Relaxed surfaces of TlTe5Zr4 (P-6m2)

Miller indices refer to the conventional cell with roughly a = 3.8 Å, c = 20.7 Å. A slab's termination, or an adsorbate's site, needn't be the most stable one. Unless it was free, the lattice is the bulk crystal's, which may come from another functional.

A (11-22) slab (30 Te, 6 Tl and 24 Zr atoms), relaxed in r2SCAN+rVV10 with the first 24 atoms held:
60
Lattice="6.6392 0 0 0 20.7617 0 0 0 27.2352" pbc="T T F"
Te 3.32 13.435 11.499
Zr 2.213 3.643 11.609
Zr 5.533 15.349 11.858
Te 0 5.558 11.969
Te 3.32 17.171 12.201
Zr 2.213 7.428 12.321
Te 0 9.319 12.676
Tl 1.107 19.7 12.676
Zr 2.213 11.21 13.031
Te 3.32 1.467 13.151
Te 0 13.081 13.382
Zr 5.533 3.289 13.493
Zr 2.213 14.996 13.742
Te 3.32 5.204 13.853
Te 0 16.817 14.084
Zr 5.533 7.074 14.204
Te 3.32 8.965 14.559
Tl 4.426 19.346 14.559
Zr 5.533 10.857 14.915
Te 0 1.114 15.035
Te 3.32 12.727 15.266
Zr 2.213 2.935 15.377
Zr 5.533 14.642 15.626
Te 0 4.85 15.736
Te 6.448 2.577 7.122
Te 6.409 6.352 7.924
Zr 1.701 4.231 8.268
Tl 1.009 0.107 8.568
Te 6.352 10.087 8.593
Zr 1.706 8.077 9.169
Te 3.37 2.194 9.261
Te 6.37 13.842 9.329
Zr 5.647 3.977 9.714
Zr 1.688 11.769 9.842
Te 3.362 5.884 10.063
Te 6.526 17.735 10.145
Zr 5.586 7.794 10.429
Zr 1.666 15.627 10.497
Tl 4.261 20.081 10.691
Te 3.381 9.68 10.811
Zr 5.583 11.565 11.141
Te 0.001 1.753 11.263
Te 3.32 16.532 15.973
Zr 2.263 6.72 16.095
Te 0.061 8.605 16.424
Tl 0.942 18.965 16.544
Zr 4.985 2.658 16.738
Zr 2.267 10.491 16.807
Te 3.206 0.55 17.09
Te 0.042 12.401 17.172
Zr 5.007 6.516 17.393
Zr 2.327 14.307 17.521
Te 3.051 4.443 17.906
Te 0.05 16.091 17.974
Zr 5.025 10.208 18.066
Te 3.032 8.198 18.642
Tl 4.329 18.178 18.668
Zr 5.02 14.054 18.967
Te 3.089 11.933 19.311
Te 3.128 15.708 20.113

A (10-13) slab (20 Te, 4 Tl and 16 Zr atoms), relaxed in r2SCAN+rVV10 with the first 17 atoms held:
40
Lattice="3.8332 0 0 1.9166 22.7054 0 0 0 26.1511" pbc="T T F"
Te 3.833 9.169 10.846
Zr 1.917 6.954 10.997
Te 1.917 17.481 11.209
Tl 3.833 20.279 11.343
Zr 3.833 15.33 11.391
Te 1.917 4.273 12.151
Zr 3.833 2.037 12.291
Te 3.833 12.608 12.525
Zr 1.917 10.413 12.685
Te 1.917 22.106 13.467
Te 1.917 7.713 13.829
Zr 3.833 5.498 13.98
Te 3.833 16.025 14.192
Tl 1.917 18.823 14.327
Zr 1.917 13.874 14.374
Te 3.833 2.817 15.134
Zr 1.917 0.581 15.274
Te 3.833 2.517 7.323
Te 3.833 18.475 7.562
Te 1.917 10.576 7.701
Tl 1.917 22.246 8.136
Zr 3.833 8.46 8.224
Zr 1.917 16.751 8.582
Te 3.833 5.753 9.074
Zr 1.917 3.448 9.277
Te 1.917 14.02 9.419
Zr 3.833 11.788 9.714
Te 1.917 0.843 10.462
Te 1.917 11.189 15.424
Zr 3.833 9.014 15.789
Te 3.833 20.511 16.599
Zr 1.917 4.125 16.729
Te 3.833 6.229 16.914
Zr 3.833 12.462 17.073
Tl 3.833 17.199 17.204
Te 1.917 14.513 17.429
Zr 1.917 22.275 17.726
Zr 1.917 8.012 18.116
Te 1.917 1.634 18.225
Te 3.833 10.057 18.671

A (10-10) slab (20 Te, 4 Tl and 16 Zr atoms), relaxed in r2SCAN+rVV10 with the first 15 atoms held:
40
Lattice="3.8332 0 0 0 20.4048 0 0 0 27.1719" pbc="T T F"
Te 0 2.573 11.926
Te 0 6.375 11.926
Te 0 10.202 11.926
Te 0 14.03 11.926
Te 0 17.832 11.926
Zr 1.917 4.427 13.033
Zr 1.917 8.278 13.033
Zr 1.917 12.127 13.033
Zr 1.917 15.978 13.033
Tl 0 0 14.139
Te 1.917 2.573 15.246
Te 1.917 6.375 15.246
Te 1.917 10.202 15.246
Te 1.917 14.03 15.246
Te 1.917 17.832 15.246
Tl 0 0 7.317
Te 1.917 2.585 8.446
Te 1.917 17.82 8.446
Te 1.917 6.39 8.547
Te 1.917 10.202 8.528
Te 1.917 14.015 8.547
Zr 0 4.385 9.713
Zr 0 16.02 9.713
Zr 0 8.281 9.754
Zr 0 12.124 9.754
Tl 1.917 0 10.651
Zr 0 8.272 16.413
Zr 0 12.133 16.413
Zr 0 4.371 16.45
Zr 0 16.034 16.45
Tl 1.917 0 17.307
Te 0 10.202 18.621
Te 0 6.293 18.663
Te 0 14.112 18.663
Te 0 2.219 18.807
Te 0 18.186 18.807
Zr 1.917 4.244 19.138
Zr 1.917 16.161 19.138
Zr 1.917 8.247 19.222
Zr 1.917 12.158 19.222

A (0001) slab (5 Te, 1 Tl and 4 Zr atoms), relaxed in r2SCAN+rVV10 with the first 5 atoms held:
10
Lattice="3.8332 0 0 -1.9166 3.3196 0 0 0 32.8315" pbc="T T F"
Zr 0 2.213 13.205
Te 0 0 15.129
Zr 0 2.213 17.053
Te 0 0 18.957
Zr 0 2.213 20.905
Te 0 0 7.478
Zr 0 2.213 9.289
Te 0 0 11.298
Te 0 0 22.781
Tl 1.917 1.107 25.319

A (21-33) slab (45 Te, 9 Tl and 36 Zr atoms), relaxed in r2SCAN+rVV10 with the first 37 atoms held:
90
Lattice="10.1416 0 0 0.7244 20.7491 0 0 0 27.7141" pbc="T T F"
Zr 8.693 15.409 11.577
Tl 4.346 19.915 11.557
Zr 1.449 3.595 11.949
Te 9.417 5.586 11.891
Te 2.898 13.342 12.046
Zr 5.071 11.394 12.112
Te 5.795 1.62 12.436
Zr 1.449 7.382 12.648
Te 9.417 9.35 12.586
Te 2.898 17.08 12.736
Zr 5.071 15.182 12.811
Tl 0.724 19.687 12.791
Te 5.795 5.359 13.125
Zr 7.968 3.367 13.183
Zr 1.449 11.167 13.346
Te 9.417 13.114 13.28
Te 2.173 1.393 13.669
Te 5.795 9.123 13.82
Zr 7.968 7.155 13.882
Zr 1.449 14.954 14.045
Te 9.417 16.853 13.97
Tl 7.244 19.459 14.025
Zr 4.346 3.139 14.417
Te 2.173 5.131 14.359
Te 5.795 12.887 14.514
Zr 7.968 10.939 14.58
Te 8.693 1.165 14.903
Zr 4.346 6.927 15.116
Te 2.173 8.895 15.053
Te 5.795 16.625 15.204
Zr 7.968 14.727 15.279
Tl 3.622 19.232 15.259
Te 8.693 4.903 15.593
Zr 0.724 2.912 15.651
Te 2.173 12.659 15.748
Zr 4.346 10.711 15.814
Te 5.071 0.937 16.137
Te 9.966 2.469 7.195
Te 9.918 6.311 7.923
Te 6.438 2.496 8.438
Zr 1.499 4.107 8.595
Te 9.867 10.09 8.567
Tl 0.792 0.003 8.828
Te 6.472 6.115 9.285
Te 9.923 13.837 9.28
Zr 8.646 4.006 9.532
Zr 1.455 8.001 9.497
Te 3.01 2.098 9.877
Tl 7.738 20.534 9.94
Te 6.397 9.861 9.951
Te 10.067 17.76 10.126
Zr 8.606 7.863 10.238
Zr 1.462 11.691 10.185
Te 2.948 5.784 10.647
Zr 5.232 3.813 10.687
Te 6.424 13.609 10.683
Zr 1.528 15.604 10.735
Zr 8.588 11.612 10.912
Te 9.406 1.782 11.205
Zr 5.188 7.612 11.435
Te 2.961 9.55 11.372
Te 6.459 17.338 11.394
Te 8.764 8.698 16.22
Zr 0.721 6.689 16.342
Te 2.174 16.494 16.445
Zr 7.091 2.811 16.499
Tl 9.935 19.024 16.481
Zr 4.331 14.518 16.577
Zr 6.961 6.637 16.931
Te 4.933 4.635 16.954
Zr 0.756 10.484 17.049
Te 8.812 12.49 16.95
Te 1.26 0.463 17.533
Zr 3.123 2.503 17.55
Zr 6.996 10.426 17.62
Te 4.964 8.439 17.729
Tl 6.436 18.55 17.698
Zr 0.809 14.321 17.778
Te 8.724 16.223 17.777
Zr 3.024 6.407 18.181
Te 1.014 4.346 18.318
Te 4.886 12.196 18.387
Zr 6.995 14.122 18.402
Zr 3.009 10.09 18.928
Te 0.898 8.144 19.045
Te 5.05 16.021 19.261
Tl 2.577 18.129 19.256
Te 0.993 11.952 19.732
Zr 3.065 14.004 19.773
Te 1.063 15.721 20.525

A (11-20) slab (30 Te, 6 Tl and 24 Zr atoms), relaxed in r2SCAN+rVV10:
60
Lattice="6.6392 0 0 0 20.4048 0 0 0 24.5829" pbc="T T F"
Tl 0.983 0 6.94
Te 3.284 2.409 7.172
Te 3.284 17.996 7.172
Te 3.195 6.373 7.259
Te 3.156 10.202 7.273
Te 3.195 14.031 7.259
Zr 5.113 4.342 7.976
Zr 5.113 16.063 7.976
Zr 5.14 8.304 8.168
Zr 5.14 12.101 8.168
Tl 4.381 0 9.125
Te 0.144 2.452 9.268
Te 0.144 17.953 9.268
Zr 2.416 4.319 9.41
Te 0.143 6.283 9.403
Te 0.143 14.122 9.403
Zr 2.416 16.086 9.41
Zr 2.375 8.25 9.48
Te 0.179 10.202 9.471
Zr 2.375 12.155 9.48
Tl 1.129 0 11.285
Zr 5.603 4.311 11.286
Zr 5.612 8.23 11.342
Zr 5.612 12.174 11.342
Zr 5.603 16.094 11.286
Te 3.401 2.456 11.358
Te 3.409 6.262 11.38
Te 3.432 10.202 11.384
Te 3.409 14.143 11.38
Te 3.401 17.949 11.358
Te 0.081 2.456 13.225
Te 0.089 6.262 13.203
Zr 2.292 8.23 13.241
Te 0.112 10.202 13.199
Zr 2.292 12.174 13.241
Te 0.089 14.143 13.203
Te 0.081 17.949 13.225
Tl 4.449 0 13.298
Zr 2.284 4.311 13.297
Zr 2.284 16.094 13.297
Zr 5.695 8.25 15.103
Te 3.498 10.202 15.112
Zr 5.695 12.155 15.103
Zr 5.735 4.319 15.173
Te 3.463 6.283 15.179
Te 3.463 14.122 15.179
Zr 5.735 16.086 15.173
Te 3.464 2.452 15.315
Te 3.464 17.953 15.315
Tl 1.062 0 15.458
Zr 1.821 8.304 16.415
Zr 1.821 12.101 16.415
Zr 1.794 4.342 16.607
Zr 1.794 16.063 16.607
Te 6.515 6.373 17.324
Te 6.475 10.202 17.31
Te 6.515 14.031 17.324
Te 6.604 2.409 17.411
Te 6.604 17.996 17.411
Tl 4.303 0 17.643

A (21-32) slab (45 Te, 9 Tl and 36 Zr atoms), relaxed in r2SCAN+rVV10 with the first 38 atoms held:
90
Lattice="10.1416 0 0 -2.8976 20.5585 0 0 0 27.0138" pbc="T T F"
Te 9.417 2.095 11.236
Te 2.898 13.619 11.389
Zr 5.071 11.679 11.572
Te -0.724 5.868 11.7
Tl 0.724 19.997 11.752
Zr 1.449 3.883 11.877
Te 2.898 17.392 11.853
Zr 5.071 15.501 12.042
Te -0.724 9.667 12.167
Zr 1.449 7.706 12.347
Te 5.795 1.941 12.481
Te -0.724 13.466 12.634
Zr 1.449 11.525 12.817
Te 5.795 5.715 12.945
Tl 7.244 19.844 12.997
Zr 7.968 3.73 13.123
Te -0.724 17.239 13.098
Zr 1.449 15.348 13.287
Te 5.795 9.514 13.412
Zr 7.968 7.553 13.593
Te 2.173 1.788 13.727
Te 5.795 13.313 13.88
Zr 7.968 11.372 14.062
Te 2.173 5.561 14.191
Tl 3.622 19.691 14.243
Te 5.795 17.086 14.344
Zr 4.346 3.577 14.368
Zr 7.968 15.195 14.533
Te 2.173 9.36 14.658
Zr 4.346 7.4 14.838
Te 8.693 1.635 14.972
Te 2.173 13.159 15.125
Zr 4.346 11.219 15.308
Te 8.693 5.408 15.436
Tl 0 19.538 15.488
Zr 0.724 3.424 15.613
Te 2.173 16.932 15.589
Zr 4.346 15.042 15.778
Te -0.101 2.462 7.186
Tl 4.062 0.454 7.513
Te -0.234 6.382 7.674
Te -0.286 10.171 8.114
Te 6.44 2.473 8.466
Zr 1.486 4.242 8.5
Te -0.247 13.97 8.624
Te 6.465 6.197 9.056
Te 0.043 18.006 9.134
Tl -2.347 20.442 9.078
Zr 1.446 8.143 9.172
Zr 8.672 4.149 9.4
Te 6.391 10.014 9.503
Zr 1.451 11.867 9.632
Te 2.955 2.235 9.928
Zr 8.59 8.035 9.909
Te 6.421 13.803 10.017
Zr 1.502 15.804 9.968
Tl 4.23 20.415 10.268
Te 2.951 5.993 10.437
Zr -1.564 11.823 10.368
Te 6.453 17.594 10.485
Zr 5.208 4.011 10.617
Zr -1.491 15.708 10.837
Te 2.959 9.796 10.942
Zr 5.189 7.856 11.119
Te 8.757 9.218 15.833
Zr 0.727 7.232 16.075
Te -1.353 13.062 16.338
Te 5.059 1.305 16.394
Zr 6.991 3.348 16.363
Zr 0.736 11.067 16.545
Zr 6.933 7.206 16.66
Te 4.897 5.211 16.835
Tl 6.295 19.314 16.847
Te -1.447 16.907 16.887
Zr 6.999 11.025 17.129
Zr 0.759 14.925 17.059
Te 4.965 9.068 17.379
Zr 3.103 3.069 17.538
Te 1.234 1.065 17.617
Zr 7.013 14.829 17.673
Te 4.895 12.872 17.756
Zr 3.022 7.077 17.938
Te 1.028 5.01 18.186
Tl 2.477 18.749 18.318
Zr 3.001 10.796 18.433
Te 4.986 16.68 18.431
Te 0.892 8.855 18.679
Te 0.956 12.66 19.146
Zr 3.01 14.708 19.07
Te 0.995 16.447 19.74
